Relaxed surfaces of AuNi2Sn4 (R-3m)

Miller indices refer to the conventional cell with roughly a = 4.2 Å, c = 26.6 Å. A slab's termination, or an adsorbate's site, needn't be the most stable one. Unless it was free, the lattice is the bulk crystal's, which may come from another functional.

A (0001) slab with H added as an adsorbate (Au3HNi6Sn12), relaxed in RPBE with the first 12 atoms held:
22
Lattice="0 7.5097 0 -6.5036 3.7549 0 0 0 21.5176" pbc="T T F"
Sn 0 0 5.914
Sn -2.168 3.755 5.914
Sn -4.336 7.51 5.914
Ni -4.336 2.503 6.837
Ni 0 2.503 6.837
Ni -2.168 6.258 6.837
Sn -2.168 1.252 7.899
Sn -4.336 5.006 7.899
Sn 0 5.006 7.899
Au -4.336 2.503 9.509
Au 0 2.503 9.509
Au -2.168 6.258 9.509
Sn -2.131 3.736 11.1
Sn -4.372 7.491 11.1
Sn 0 7.503 11.067
Ni 0 2.483 12.22
Ni -2.173 6.213 12.161
Ni -4.331 9.968 12.161
Sn -4.291 4.933 13.099
Sn -2.213 8.688 13.099
Sn 0 5.123 13.265
H 0 2.959 13.665

A (0001) slab with H added as an adsorbate (Au3HNi6Sn12), relaxed in RPBE with the first 12 atoms held:
22
Lattice="0 7.5097 0 -6.5036 3.7549 0 0 0 21.5176" pbc="T T F"
Sn 0 0 5.914
Sn -2.168 3.755 5.914
Sn -4.336 7.51 5.914
Ni -4.336 2.503 6.837
Ni 0 2.503 6.837
Ni -2.168 6.258 6.837
Sn -2.168 1.252 7.899
Sn -4.336 5.006 7.899
Sn 0 5.006 7.899
Au -4.336 2.503 9.509
Au 0 2.503 9.509
Au -2.168 6.258 9.509
Sn -6.48 3.768 11.111
Sn -2.191 3.768 11.111
Sn -4.336 7.483 11.111
Ni -0.004 2.506 12.163
Ni -2.164 6.261 12.163
Ni -4.336 10.008 12.163
Sn -2.168 1.252 13.082
Sn 0 5.006 13.082
Sn -4.336 5.006 13.2
H -4.336 5.006 14.964

A (0001) slab with CO added as an adsorbate (Au3CNi6OSn12), relaxed in RPBE with the first 12 atoms held:
23
Lattice="0 7.5097 0 -6.5036 3.7549 0 0 0 21.5176" pbc="T T F"
Sn 0 0 5.914
Sn -2.168 3.755 5.914
Sn -4.336 7.51 5.914
Ni -4.336 2.503 6.837
Ni 0 2.503 6.837
Ni -2.168 6.258 6.837
Sn -2.168 1.252 7.899
Sn -4.336 5.006 7.899
Sn 0 5.006 7.899
Au -4.336 2.503 9.509
Au 0 2.503 9.509
Au -2.168 6.258 9.509
Sn -0.001 0.062 11.075
Sn -2.113 3.722 11.076
Sn -4.395 7.476 11.076
Ni -2.171 6.256 12.116
Ni -4.339 10.01 12.116
Ni -0.001 2.501 12.403
Sn -4.138 4.888 13.164
Sn -0.003 5.236 13.168
Sn -2.369 8.644 13.159
C -0.002 2.501 14.173
O -0.004 2.499 15.348
